Relaxed surfaces of ZrN2Nb (P4/nmm)

Miller indices refer to the conventional cell with roughly a = 3.2 Å, c = 9.0 Å. A slab's termination, or an adsorbate's site, needn't be the most stable one. Unless it was free, the lattice is the bulk crystal's, which may come from another functional.

A (001) slab (8 N, 4 Nb and 4 Zr atoms), relaxed in r2SCAN with the first 8 atoms held:
16
Lattice="3.1801 0 0 0 3.1801 0 0 0 30.7523" pbc="T T F"
Nb 2.385 2.385 11.89
N 0.795 0.795 11.998
Zr 0.795 0.795 14.196
N 2.385 2.385 14.22
N 0.795 0.795 16.532
Zr 2.385 2.385 16.556
N 2.385 2.385 18.754
Nb 0.795 0.795 18.862
N 0.795 0.795 7.439
Zr 2.385 2.385 7.611
N 2.385 2.385 9.691
Nb 0.795 0.795 9.853
Nb 2.385 2.385 20.899
N 0.795 0.795 21.061
Zr 0.795 0.795 23.141
N 2.385 2.385 23.313

A (110) slab (20 N, 10 Nb and 10 Zr atoms), relaxed in r2SCAN with the first 8 atoms held:
40
Lattice="4.4974 0 0 0 9.0321 0 0 0 23.9948" pbc="T T F"
N 0 1.156 11.997
Zr 2.249 1.18 11.997
N 2.249 3.378 11.997
Nb 0 3.486 11.997
Nb 2.249 5.546 11.997
N 0 5.654 11.997
Zr 0 7.852 11.997
N 2.249 7.876 11.997
N 0 1.16 7.439
N 2.249 3.427 7.367
N 0 5.605 7.367
N 2.249 7.873 7.439
Zr 2.249 1.224 7.558
Zr 0 7.808 7.558
Nb 0 3.508 7.769
Nb 2.249 5.524 7.769
N 2.249 1.134 9.711
Nb 2.249 3.388 9.711
Nb 0 5.644 9.711
N 0 7.898 9.711
Zr 0 1.145 9.758
N 0 3.415 9.842
N 2.249 5.618 9.842
Zr 2.249 7.887 9.758
Zr 0 1.145 14.237
N 0 3.415 14.153
N 2.249 5.618 14.153
Zr 2.249 7.887 14.237
N 2.249 1.134 14.284
Nb 2.249 3.388 14.283
Nb 0 5.644 14.283
N 0 7.898 14.284
Nb 0 3.508 16.225
Nb 2.249 5.524 16.225
Zr 2.249 1.224 16.437
Zr 0 7.808 16.437
N 0 1.16 16.556
N 2.249 3.427 16.628
N 0 5.605 16.628
N 2.249 7.873 16.556

A (111) slab (20 N, 10 Nb and 10 Zr atoms), relaxed in r2SCAN with the first 16 atoms held:
40
Lattice="4.4974 0 0 2.2487 9.3078 0 0 0 25.3518" pbc="T T F"
Nb 4.497 4.023 10.743
N 2.249 4.129 10.769
Zr 2.249 6.261 11.3
N 4.497 6.285 11.306
N 2.249 8.528 11.864
Zr 4.497 8.552 11.87
N 2.249 1.376 12.401
Nb 4.497 1.482 12.427
Nb 2.249 3.48 12.925
N 4.497 3.585 12.951
N 2.249 5.741 13.488
Zr 4.497 5.718 13.482
N 4.497 7.985 14.046
Zr 2.249 8.008 14.052
N 4.497 0.833 14.583
Nb 2.249 0.938 14.609
N 4.534 0.576 7.518
Zr 2.279 0.599 7.618
N 2.264 2.618 8.001
Nb 4.46 2.544 8.385
N 4.55 4.658 8.461
Nb 2.306 4.593 8.8
N 2.277 6.77 9.026
Zr 4.525 6.706 9.167
Zr 2.28 8.915 9.566
N 4.535 9.059 9.6
Nb 2.48 1.981 10.233
N 4.736 1.835 10.32
N 2.01 3.127 15.032
Nb 4.266 2.98 15.119
N 4.46 5.211 15.751
Zr 2.218 5.354 15.785
Zr 4.47 7.564 16.185
N 2.221 7.5 16.326
Nb 4.44 0.369 16.552
N 2.197 0.304 16.891
Nb 2.286 2.418 16.967
N 4.482 2.343 17.351
Zr 4.467 4.362 17.733
N 2.212 4.385 17.834

A (210) slab (32 N, 16 Nb and 16 Zr atoms), relaxed in r2SCAN with the first 24 atoms held:
64
Lattice="7.111 0 0 0 9.0321 0 0 0 25.6665" pbc="T T F"
Zr 3.911 1.18 11.055
N 3.911 3.378 11.055
Nb 3.911 5.546 11.055
N 3.911 7.876 11.055
N 6.044 1.156 11.767
Nb 6.044 3.486 11.767
N 6.044 5.654 11.767
Zr 6.044 7.852 11.767
Zr 1.067 1.18 12.478
N 1.067 3.378 12.478
Nb 1.067 5.546 12.478
N 1.067 7.876 12.478
N 3.2 1.156 13.189
Nb 3.2 3.486 13.189
N 3.2 5.654 13.189
Zr 3.2 7.852 13.189
Zr 5.333 1.18 13.9
N 5.333 3.378 13.9
Nb 5.333 5.546 13.9
N 5.333 7.876 13.9
N 0.356 1.156 14.611
Nb 0.356 3.486 14.611
N 0.356 5.654 14.611
Zr 0.356 7.852 14.611
N 0.5 1.066 7.538
N 0.509 5.576 7.62
Zr 0.53 7.782 7.601
Nb 0.54 3.484 7.86
N 2.668 3.402 7.957
Zr 2.493 1.217 8.24
N 2.483 7.822 8.178
Nb 2.522 5.486 8.495
N 4.642 5.589 8.82
N 4.571 1.111 8.909
Zr 4.524 7.82 9.002
Nb 4.49 3.428 9.053
Zr 6.656 1.142 9.457
N 6.734 7.86 9.544
Nb 6.593 5.565 9.569
N 6.675 3.369 9.678
Nb 1.771 3.387 10.241
N 1.757 1.124 10.295
N 1.711 5.609 10.42
Zr 1.745 7.871 10.379
N 2.556 3.423 15.246
Zr 2.521 1.161 15.287
Nb 2.495 5.645 15.425
N 2.509 7.908 15.372
N 4.702 5.663 15.989
N 4.643 1.172 16.123
Nb 4.784 3.467 16.097
Zr 4.722 7.89 16.209
Nb 6.888 5.604 16.613
Zr 6.854 1.212 16.664
N 6.736 3.443 16.846
N 6.807 7.921 16.758
Nb 1.745 3.546 17.171
Zr 1.773 7.816 17.426
N 1.783 1.21 17.488
N 1.599 5.63 17.71
Nb 3.727 5.548 17.807
N 3.757 3.457 18.046
Zr 3.737 1.25 18.065
N 3.767 7.966 18.129
